Relaxed structures: Pm-3m ScAl3(100) on Fm-3m TiC(100)

5 cells of ScAl3(100) on 9 of TiC(100), with [02-1] along [011]; the film is strained by +0.6% and +0.6% in the plane and −0.1% along its normal. The learned potential PET-MAD placed the film on the substrate, for up to three pairs of terminations. DFT then relaxed up to 6 Å on each side of the interface, with the rest of the substrate held and the rest of the film rigid, and the same atoms of each slab alone.

The interface (45 Al, 54 C, 15 Sc and 54 Ti atoms), relaxed in r2SCAN+rVV10:
168
Lattice="9.1767 0 0 0 9.1767 0 0 0 38.4" pbc="T T F"
C -0.001 0 7.577
C 3.058 0 7.577
C 6.117 0 7.577
C -0.001 3.059 7.577
C 3.058 3.059 7.577
C 6.117 3.059 7.577
C -0.001 6.118 7.577
C 3.058 6.118 7.577
C 6.117 6.118 7.577
Ti 1.528 1.53 7.678
Ti 4.587 1.53 7.678
Ti 7.646 1.53 7.678
Ti 1.528 4.589 7.678
Ti 4.587 4.589 7.678
Ti 7.646 4.589 7.678
Ti 1.528 7.648 7.678
Ti 4.587 7.648 7.678
Ti 7.646 7.648 7.678
Ti 3.058 0.002 9.767
Ti 6.117 0.002 9.767
Ti 9.176 0.002 9.767
C 1.528 1.529 9.75
C 4.587 1.529 9.75
C 7.645 1.529 9.75
Ti 3.058 3.061 9.767
Ti 6.117 3.061 9.767
Ti 9.176 3.061 9.767
C 1.528 4.588 9.75
C 4.587 4.588 9.75
C 7.645 4.588 9.75
Ti 3.058 6.12 9.767
Ti 6.117 6.12 9.767
Ti 9.176 6.12 9.767
C 1.528 7.647 9.75
C 4.587 7.647 9.75
C 7.645 7.647 9.75
C 0 -0.001 11.903
C 3.058 -0.001 11.903
C 6.117 -0.001 11.903
Ti 1.528 1.532 11.911
Ti 4.587 1.532 11.911
Ti 7.646 1.532 11.911
C 0 3.058 11.903
C 3.058 3.058 11.903
C 6.117 3.058 11.903
Ti 1.528 4.591 11.911
Ti 4.587 4.591 11.911
Ti 7.646 4.591 11.911
C 0 6.117 11.903
C 3.058 6.117 11.903
C 6.117 6.117 11.903
Ti 1.528 7.65 11.911
Ti 4.587 7.65 11.911
Ti 7.646 7.65 11.911
Ti 0 0.003 14.056
Ti 3.057 -0.001 14.056
Ti 6.117 0.001 14.056
C 1.527 1.529 14.074
C 4.585 1.529 14.077
C 7.643 1.532 14.084
Ti 3.059 3.057 14.057
Ti 6.115 3.061 14.056
Ti 9.175 3.062 14.059
C 1.528 4.59 14.075
C 4.589 4.586 14.076
C 7.645 4.593 14.076
Ti 3.059 6.117 14.059
Ti 6.119 6.118 14.056
Ti 9.175 6.122 14.057
C 1.53 7.65 14.074
C 4.59 7.647 14.085
C 7.648 7.65 14.077
Ti 1.518 1.539 16.197
Ti 4.582 1.519 16.203
Ti 7.638 1.541 16.202
C 3.048 3.055 16.239
C 9.169 3.067 16.245
Ti 1.528 4.59 16.193
Ti 4.583 4.586 16.199
Ti 7.648 4.594 16.199
C 0.007 6.125 16.241
C 3.064 6.112 16.247
Ti 1.538 7.64 16.198
Ti 4.596 7.638 16.201
Ti 7.651 7.661 16.203
C 6.117 0.001 16.266
C 9.171 0.011 16.251
C 6.111 3.061 16.253
C 6.121 6.119 16.252
C 3.063 9.167 16.252
Ti 0.007 0.027 18.29
Ti 3.034 3.048 18.288
Ti 6.09 3.074 18.297
Ti 9.159 3.094 18.309
Ti 0.02 6.132 18.291
Ti 3.072 6.086 18.313
Ti 6.142 6.106 18.297
Ti 3.05 9.153 18.289
Ti 6.117 0.002 18.352
C 1.501 1.533 18.398
C 4.56 1.508 18.409
C 1.526 4.59 18.434
C 4.584 4.561 18.437
C 7.646 4.618 18.436
C 1.556 7.646 18.404
C 7.673 7.672 18.413
C 7.628 1.575 18.469
C 4.606 7.605 18.476
Al 4.138 1.51 20.381
Al 1.339 1.612 20.394
Al 1.726 7.57 20.402
Al 8.083 7.683 20.389
Al 7.606 1.997 20.455
Al 4.527 4.263 20.469
Al 1.517 4.59 20.461
Al 7.682 4.912 20.466
Al 4.651 7.151 20.462
Al 6.102 0.007 21.158
Al 0.46 6.388 22.538
Al 2.55 2.794 22.554
Sc 8.929 3.542 22.617
Sc 3.263 5.643 22.615
Sc 1.492 0.004 22.719
Sc 5.27 1.96 22.83
Al 6.096 4.596 22.789
Sc 6.92 7.231 22.83
Al 7.936 0.835 22.886
Al 4.24 8.358 22.864
Al 3.335 0.971 24.743
Al 0.629 1.851 24.737
Al 4.225 3.717 24.741
Al 1.505 4.595 24.686
Al 7.961 5.474 24.741
Al 2.379 7.339 24.733
Al 8.846 8.217 24.747
Al 6.088 0.005 24.812
Al 7.067 2.763 24.769
Al 5.116 6.43 24.767
Sc 1.503 0.007 26.786
Al 7.927 0.924 26.795
Sc 5.174 1.842 26.786
Al 2.421 2.759 26.795
Sc 8.844 3.677 26.786
Al 6.092 4.594 26.795
Sc 3.338 5.513 26.786
Al 0.586 6.43 26.795
Sc 7.009 7.348 26.786
Al 4.256 8.265 26.795
Al 6.092 0.01 28.856
Al 3.338 0.93 28.855
Al 0.586 1.845 28.856
Al 7.009 2.765 28.855
Al 4.257 3.68 28.856
Al 1.503 4.601 28.855
Al 7.927 5.516 28.856
Al 5.173 6.436 28.855
Al 2.421 7.351 28.856
Al 8.844 8.271 28.855
Sc 1.502 0.009 30.857
Al 7.927 0.929 30.879
Sc 5.172 1.845 30.857
Al 2.421 2.764 30.879
Sc 8.843 3.68 30.857
Al 6.092 4.599 30.879
Sc 3.337 5.516 30.857
Al 0.586 6.435 30.879
Sc 7.008 7.351 30.857
Al 4.256 8.27 30.879

The strained slab of Pm-3m ScAl3(100) alone (45 Al and 15 Sc atoms), relaxed in r2SCAN+rVV10:
60
Lattice="9.1767 0 0 0 9.1767 0 0 0 24" pbc="T T F"
Al 6.082 0.015 6.857
Al 3.329 0.933 6.857
Al 0.576 1.851 6.857
Al 7 2.769 6.857
Al 4.247 3.686 6.857
Al 1.494 4.604 6.857
Al 7.917 5.521 6.857
Al 5.164 6.44 6.857
Al 2.411 7.357 6.857
Al 8.835 8.275 6.857
Al 7.918 0.933 8.908
Al 2.412 2.768 8.908
Al 6.082 4.604 8.908
Al 0.576 6.439 8.908
Al 4.247 8.274 8.908
Sc 1.494 0.015 8.979
Sc 5.165 1.851 8.979
Sc 8.835 3.686 8.979
Sc 3.329 5.521 8.979
Sc 7 7.357 8.979
Al 6.083 0.015 10.991
Al 3.33 0.933 10.99
Al 0.577 1.851 10.991
Al 7 2.768 10.99
Al 4.247 3.686 10.991
Al 1.494 4.604 10.99
Al 7.918 5.521 10.991
Al 5.165 6.439 10.99
Al 2.412 7.357 10.991
Al 8.836 8.274 10.99
Sc 1.495 0.015 13.026
Al 7.919 0.932 13.034
Sc 5.165 1.85 13.026
Al 2.413 2.767 13.034
Sc 8.836 3.686 13.026
Al 6.084 4.603 13.034
Sc 3.33 5.521 13.026
Al 0.578 6.438 13.034
Sc 7.001 7.356 13.026
Al 4.248 8.273 13.034
Al 6.084 0.018 15.095
Al 3.33 0.938 15.095
Al 0.578 1.853 15.095
Al 7 2.773 15.095
Al 4.248 3.689 15.095
Al 1.494 4.609 15.095
Al 7.919 5.524 15.095
Al 5.165 6.444 15.095
Al 2.413 7.36 15.095
Al 8.836 8.28 15.095
Sc 1.493 0.018 17.096
Al 7.919 0.937 17.119
Sc 5.164 1.853 17.096
Al 2.413 2.772 17.119
Sc 8.835 3.688 17.096
Al 6.084 4.608 17.119
Sc 3.329 5.524 17.096
Al 0.578 6.443 17.119
Sc 6.999 7.359 17.096
Al 4.248 8.278 17.119

The interface (45 Al, 54 C, 15 Sc and 54 Ti atoms), relaxed in r2SCAN+rVV10:
168
Lattice="9.1767 0 0 0 9.1767 0 0 0 38.4" pbc="T T F"
C -0.001 0 7.574
C 3.058 0 7.574
C 6.117 0 7.574
C -0.001 3.059 7.574
C 3.058 3.059 7.574
C 6.117 3.059 7.574
C -0.001 6.118 7.574
C 3.058 6.118 7.574
C 6.117 6.118 7.574
Ti 1.528 1.53 7.675
Ti 4.587 1.53 7.675
Ti 7.646 1.53 7.675
Ti 1.528 4.589 7.675
Ti 4.587 4.589 7.675
Ti 7.646 4.589 7.675
Ti 1.528 7.648 7.675
Ti 4.587 7.648 7.675
Ti 7.646 7.648 7.675
C 1.528 1.529 9.747
C 4.587 1.529 9.747
C 7.645 1.529 9.747
C 1.528 4.588 9.747
C 4.587 4.588 9.747
C 7.645 4.588 9.747
C 1.528 7.647 9.747
C 4.587 7.647 9.747
C 7.645 7.647 9.747
Ti 3.058 0.002 9.764
Ti 6.117 0.002 9.764
Ti 9.176 0.002 9.764
Ti 3.058 3.061 9.764
Ti 6.117 3.061 9.764
Ti 9.176 3.061 9.764
Ti 3.058 6.12 9.764
Ti 6.117 6.12 9.764
Ti 9.176 6.12 9.764
C 0 -0.001 11.9
C 3.058 -0.001 11.9
C 6.117 -0.001 11.9
Ti 1.528 1.532 11.908
Ti 4.587 1.532 11.908
Ti 7.646 1.532 11.908
C 0 3.058 11.9
C 3.058 3.058 11.9
C 6.117 3.058 11.9
Ti 1.528 4.591 11.908
Ti 4.587 4.591 11.908
Ti 7.646 4.591 11.908
C 0 6.117 11.9
C 3.058 6.117 11.9
C 6.117 6.117 11.9
Ti 1.528 7.65 11.908
Ti 4.587 7.65 11.908
Ti 7.646 7.65 11.908
Ti 0 0.003 14.05
Ti 0.002 3.062 14.05
Ti 3.058 0.001 14.052
C 1.53 1.532 14.067
C 4.587 1.533 14.077
C 7.651 1.531 14.079
Ti 3.061 3.059 14.052
Ti 6.118 3.066 14.052
C 1.529 4.588 14.08
C 4.594 4.588 14.074
C 7.649 4.595 14.075
Ti 3.066 6.12 14.053
Ti 6.119 6.119 14.06
Ti 9.172 6.12 14.051
C 4.587 7.644 14.073
C 1.531 7.652 14.076
C 7.643 7.65 14.073
Ti 6.117 9.173 14.052
C 0 0.008 16.24
C 3.058 0.002 16.242
C 6.103 0.006 16.229
Ti 1.531 1.535 16.193
Ti 4.583 1.525 16.183
Ti 7.656 1.536 16.177
C 0.004 3.064 16.245
C 3.062 3.062 16.247
C 6.138 3.055 16.232
Ti 1.538 4.585 16.178
Ti 4.605 4.588 16.207
Ti 7.653 4.606 16.204
C 0.007 6.137 16.23
C 3.056 6.102 16.232
Ti 4.587 7.633 16.204
Ti 1.527 7.657 16.182
Ti 7.633 7.655 16.202
C 6.12 6.12 16.267
Ti 9.168 0.028 18.291
Ti 3.083 3.04 18.299
Ti 0.024 3.08 18.297
Ti 6.166 3.051 18.255
Ti 3.058 6.079 18.262
Ti 0.004 6.175 18.251
Ti 3.037 9.164 18.293
Ti 6.07 9.175 18.256
C 1.535 1.537 18.442
Ti 6.127 6.123 18.39
C 7.638 1.502 18.543
C 4.602 1.553 18.503
C 4.627 4.542 18.463
C 7.697 4.624 18.469
C 1.555 7.643 18.495
C 4.54 7.618 18.454
C 7.621 7.7 18.458
C 1.503 4.607 18.556
Al 4.553 0.933 20.503
Al 7.761 2.231 20.529
Al 2.241 4.551 20.539
Al 0.939 7.762 20.497
Sc 1.546 1.578 20.688
Sc 5.026 3.804 20.666
Sc 8.577 4.996 20.662
Sc 3.807 7.297 20.665
Sc 7.319 8.571 20.66
Al 6.194 6.171 21.303
Al 8.906 0.636 22.713
Al 6.165 1.584 22.678
Al 3.431 2.525 22.698
Al 0.646 3.435 22.716
Al 1.59 6.176 22.678
Al 2.534 8.912 22.697
Al 7.068 4.203 22.832
Al 4.216 5.288 22.837
Al 8.148 7.06 22.826
Al 5.296 8.135 22.832
Sc 1.59 1.583 24.747
Al 4.343 0.683 24.808
Al 8.011 2.486 24.813
Sc 5.243 3.401 24.836
Al 2.49 4.339 24.81
Sc 8.947 5.242 24.84
Al 6.179 6.174 24.786
Sc 3.408 7.109 24.834
Al 0.686 8.007 24.81
Sc 7.11 8.941 24.839
Al 8.93 0.669 26.861
Al 6.176 1.583 26.86
Al 3.424 2.505 26.861
Al 0.67 3.418 26.86
Al 7.095 4.34 26.861
Al 4.341 5.254 26.86
Al 1.589 6.175 26.861
Al 8.012 7.089 26.86
Al 5.26 8.011 26.861
Al 2.506 8.924 26.86
Al 4.341 0.668 28.942
Sc 1.587 1.585 28.884
Al 8.011 2.503 28.942
Sc 5.258 3.42 28.884
Al 2.505 4.338 28.942
Sc 8.928 5.255 28.884
Al 6.176 6.173 28.942
Sc 3.422 7.091 28.884
Al 0.67 8.009 28.942
Sc 7.093 8.926 28.884
Al 8.929 0.671 30.972
Al 6.177 1.586 30.973
Al 3.423 2.506 30.972
Al 0.671 3.421 30.973
Al 7.094 4.342 30.972
Al 4.342 5.257 30.973
Al 1.588 6.177 30.972
Al 8.012 7.092 30.973
Al 5.258 8.012 30.972
Al 2.506 8.928 30.973

The strained slab of Pm-3m ScAl3(100) alone (45 Al and 15 Sc atoms), relaxed in r2SCAN+rVV10:
60
Lattice="9.1767 0 0 0 9.1767 0 0 0 24" pbc="T T F"
Al 4.359 0.683 6.949
Sc 1.606 1.6 6.863
Al 8.03 2.518 6.949
Sc 5.277 3.436 6.863
Al 2.524 4.354 6.949
Sc 8.948 5.271 6.863
Al 6.195 6.189 6.949
Sc 3.442 7.106 6.863
Al 0.688 8.024 6.949
Sc 7.112 8.942 6.863
Al 8.948 0.682 8.897
Al 6.195 1.6 8.897
Al 3.442 2.518 8.897
Al 0.689 3.435 8.897
Al 7.112 4.353 8.897
Al 4.359 5.271 8.897
Al 1.606 6.189 8.897
Al 8.03 7.106 8.897
Al 5.277 8.024 8.897
Al 2.524 8.941 8.897
Al 4.359 0.682 10.972
Sc 1.606 1.599 10.962
Al 8.03 2.517 10.972
Sc 5.277 3.434 10.962
Al 2.524 4.352 10.972
Sc 8.948 5.27 10.962
Al 6.194 6.188 10.972
Sc 3.442 7.105 10.962
Al 0.688 8.023 10.972
Sc 7.112 8.94 10.962
Al 8.948 0.683 13.008
Al 6.194 1.597 13.007
Al 3.442 2.518 13.008
Al 0.688 3.432 13.007
Al 7.112 4.353 13.008
Al 4.359 5.267 13.007
Al 1.607 6.189 13.008
Al 8.029 7.103 13.007
Al 5.277 8.024 13.008
Al 2.523 8.938 13.007
Sc 1.604 1.598 15.03
Sc 5.275 3.434 15.03
Sc 8.946 5.269 15.03
Sc 3.44 7.104 15.03
Sc 7.11 8.94 15.03
Al 4.358 0.681 15.088
Al 8.029 2.516 15.088
Al 2.523 4.352 15.088
Al 6.194 6.187 15.088
Al 0.688 8.022 15.088
Al 8.947 0.684 17.119
Al 6.194 1.6 17.119
Al 3.441 2.52 17.119
Al 0.688 3.435 17.119
Al 7.111 4.355 17.119
Al 4.359 5.27 17.119
Al 1.605 6.191 17.119
Al 8.03 7.106 17.119
Al 5.276 8.026 17.119
Al 2.524 8.941 17.119
